Relaxed crystal structures

AuTeSe (P2/c), relaxed in r2SCAN+rVV10:
{"group": "P2/c", "cell": {"a": 8.509, "b": 4.321, "c": 9.811, "beta": 124.51}, "sites": [["Au", "2a", 0, 0, 0], ["Au", "2f", 0.5, 0.4621, 0.25], ["Te", "4g", 0.3117, 0.0352, 0.8109], ["Se", "4g", 0.1919, 0.3969, 0.9612]]}

Sc6RhTe2 (P-62m), relaxed in r2SCAN+rVV10:
{"group": "P-62m", "cell": {"a": 7.745, "c": 3.776}, "sites": [["Sc", "3f", 0.2415, 0, 0], ["Sc", "3g", 0.6085, 0, 0.5], ["Rh", "1b", 0, 0, 0.5], ["Te", "2c", "1/3", "2/3", 0]]}

CaY2Te3 (P-3m1), relaxed in r2SCAN+rVV10:
{"group": "P-3m1", "cell": {"a": 4.394, "c": 10.698}, "sites": [["Ca", "1a", 0, 0, 0], ["Y", "2d", "2/3", "1/3", 0.3466], ["Te", "2d", "1/3", "2/3", 0.1727], ["Te", "1b", 0, 0, 0.5]]}

CaY2Te3 (Immm), relaxed in r2SCAN+rVV10:
{"group": "Immm", "cell": {"a": 4.362, "b": 13.161, "c": 6.187}, "sites": [["Ca", "2a", 0, 0, 0], ["Y", "4g", 0, 0.3357, 0], ["Te", "2c", 0.5, 0.5, 0], ["Te", "4h", 0, 0.3318, 0.5]]}

CaY2Te2Se (Immm), relaxed in r2SCAN+rVV10:
{"group": "Immm", "cell": {"a": 4.261, "b": 12.854, "c": 6.102}, "sites": [["Ca", "2a", 0, 0, 0], ["Y", "4g", 0, 0.3521, 0], ["Se", "2c", 0.5, 0.5, 0], ["Te", "4h", 0, 0.3263, 0.5]]}

SrAc2Te3 (Immm), relaxed in r2SCAN+rVV10:
{"group": "Immm", "cell": {"a": 4.686, "b": 14.184, "c": 6.661}, "sites": [["Sr", "2a", 0, 0, 0], ["Ac", "4g", 0, 0.3326, 0], ["Te", "2c", 0.5, 0.5, 0], ["Te", "4h", 0, 0.3374, 0.5]]}

CaAc2Te3 (Immm), relaxed in r2SCAN+rVV10:
{"group": "Immm", "cell": {"a": 4.593, "b": 14.06, "c": 6.594}, "sites": [["Ca", "2a", 0, 0, 0], ["Ac", "4g", 0, 0.3299, 0], ["Te", "2c", 0.5, 0.5, 0], ["Te", "4h", 0, 0.3455, 0.5]]}

SrAc2Te2Se (Immm), relaxed in r2SCAN+rVV10:
{"group": "Immm", "cell": {"a": 4.581, "b": 13.872, "c": 6.597}, "sites": [["Sr", "2a", 0, 0, 0], ["Ac", "4g", 0, 0.3438, 0], ["Se", "2c", 0.5, 0.5, 0], ["Te", "4h", 0, 0.3338, 0.5]]}

BaAc2Te2Se (Immm), relaxed in r2SCAN+rVV10:
{"group": "Immm", "cell": {"a": 4.66, "b": 14.106, "c": 6.656}, "sites": [["Ba", "2a", 0, 0, 0], ["Ac", "4g", 0, 0.3472, 0], ["Se", "2c", 0.5, 0.5, 0], ["Te", "4h", 0, 0.3237, 0.5]]}

CaY2Te3 (Immm), relaxed in PBEsol:
{"group": "Immm", "cell": {"a": 4.311, "b": 13.061, "c": 6.13}, "sites": [["Ca", "2a", 0, 0, 0], ["Y", "4g", 0, 0.3354, 0], ["Te", "2c", 0.5, 0.5, 0], ["Te", "4h", 0, 0.3319, 0.5]]}

CaY2Te3 (P63/mmc), relaxed in r2SCAN+rVV10:
{"group": "P6_3/mmc", "cell": {"a": 4.348, "c": 21.933}, "sites": [["Ca", "2a", 0, 0, 0], ["Y", "4f", "2/3", "1/3", 0.1668], ["Te", "4f", "1/3", "2/3", 0.0846], ["Te", "2b", 0, 0, 0.25]]}

CaY2Te3 (C2/m), relaxed in r2SCAN+rVV10:
{"group": "C2/m", "cell": {"a": 7.544, "b": 13.079, "c": 7.638, "beta": 109.3}, "sites": [["Ca", "4g", 0, 0.1664, 0], ["Y", "2b", 0, 0.5, 0], ["Y", "2c", 0, 0, 0.5], ["Y", "4h", 0, 0.3288, 0.5], ["Te", "4i", 0.2541, 0, 0.2553], ["Te", "8j", 0.2486, 0.3343, 0.2496]]}
